Relaxed structures: I41/a BaWO4(001) on I41/a BaMoO4(001)

1 cell of BaWO4(001) on 1 of BaMoO4(001), with [100] along [100]; the film is strained by −0.4% and −0.4% in the plane and −0.7% along its normal. The learned potential PET-MAD placed the film on the substrate, for up to three pairs of terminations. DFT then relaxed up to 6 Å on each side of the interface, with the rest of the substrate held and the rest of the film rigid, and the same atoms of each slab alone.

The interface (12 Ba, 6 Mo, 48 O and 6 W atoms), relaxed in r2SCAN+rVV10:
72
Lattice="5.5882 0 0 0 5.5882 0 0 0 50.4" pbc="T T F"
O 4.354 2.029 6.963
O 1.219 3.564 6.963
Ba 2.793 5.587 7.899
Mo 5.584 2.792 7.954
O 0.779 1.482 8.893
O 4.805 4.098 8.902
O 3.495 1.492 10.064
O 2.093 4.094 10.064
Ba 5.588 0.001 11.044
Mo 2.795 2.794 11.047
O 1.496 2.102 12.037
O 4.093 3.486 12.037
O 4.093 0.692 13.208
O 1.496 4.896 13.208
Mo 2.794 0 14.201
Ba 0 2.794 14.201
O 2.102 1.299 15.193
O 3.486 4.29 15.193
O 4.896 1.299 16.365
O 0.692 4.29 16.365
Mo 0 0 17.357
Ba 2.794 2.794 17.357
O 1.299 0.692 18.35
O 4.29 4.896 18.35
O 4.29 2.102 19.521
O 1.299 3.486 19.521
Ba 2.795 0 20.523
Mo 0 2.793 20.51
O 0.688 1.497 21.503
O 4.902 4.089 21.504
O 3.485 1.499 22.701
O 2.108 4.089 22.701
Mo 2.796 2.794 23.694
Ba 0.002 5.587 23.687
O 1.498 2.099 24.681
O 4.092 3.488 24.683
O 4.087 0.704 25.858
O 1.505 4.883 25.86
Ba 0.004 2.792 26.856
W 2.797 5.587 26.865
O 2.078 1.297 27.855
O 3.518 4.287 27.853
O 4.831 1.253 29
O 0.767 4.332 29
Ba 2.8 2.792 30.003
W 0.005 5.587 30.012
O 1.24 0.794 31.02
O 4.357 4.792 31.018
O 4.358 1.996 32.111
O 1.244 3.586 32.113
W 0.007 2.789 33.124
Ba 2.801 5.585 33.125
O 0.803 1.554 34.138
O 4.798 4.025 34.137
O 3.598 1.555 35.234
O 2.004 4.027 35.231
W 2.8 2.792 36.245
Ba 0.007 5.585 36.245
O 1.563 1.998 37.258
O 4.035 3.588 37.259
O 4.038 0.791 38.353
O 1.564 4.79 38.351
Ba 0.005 2.792 39.359
W 2.801 5.584 39.361
O 2.023 1.255 40.358
O 3.575 4.325 40.361
O 4.769 1.304 41.472
O 0.829 4.276 41.471
W 0.005 5.583 42.401
Ba 2.797 2.79 42.507
O 1.212 0.789 43.416
O 4.386 4.788 43.415

The strained slab of I41/a BaWO4(001) alone (6 Ba, 24 O and 6 W atoms), relaxed in r2SCAN+rVV10:
36
Lattice="5.5882 0 0 0 5.5882 0 0 0 30.72" pbc="T T F"
O 3.972 0.805 6.646
O 1.574 4.809 6.647
Ba 0.004 2.783 7.548
W 2.784 5.585 7.67
O 1.958 1.288 8.624
O 3.619 4.27 8.582
O 4.806 1.247 9.676
O 0.782 4.322 9.681
Ba 2.802 2.793 10.697
W 0.008 5.586 10.681
O 1.242 0.795 11.694
O 4.359 4.792 11.692
O 4.359 1.996 12.785
O 1.246 3.586 12.787
W 0.009 2.79 13.798
Ba 2.803 5.586 13.799
O 0.805 1.554 14.812
O 4.8 4.026 14.81
O 3.6 1.556 15.908
O 2.006 4.028 15.905
W 2.802 2.793 16.919
Ba 0.008 5.585 16.919
O 1.565 1.998 17.932
O 4.036 3.589 17.933
O 4.04 0.792 19.026
O 1.565 4.79 19.025
Ba 0.007 2.793 20.033
W 2.803 5.585 20.034
O 2.025 1.256 21.032
O 3.577 4.325 21.035
O 4.771 1.304 22.146
O 0.831 4.277 22.145
W 0.007 5.584 23.075
Ba 2.799 2.791 23.181
O 1.214 0.789 24.09
O 4.388 4.789 24.089
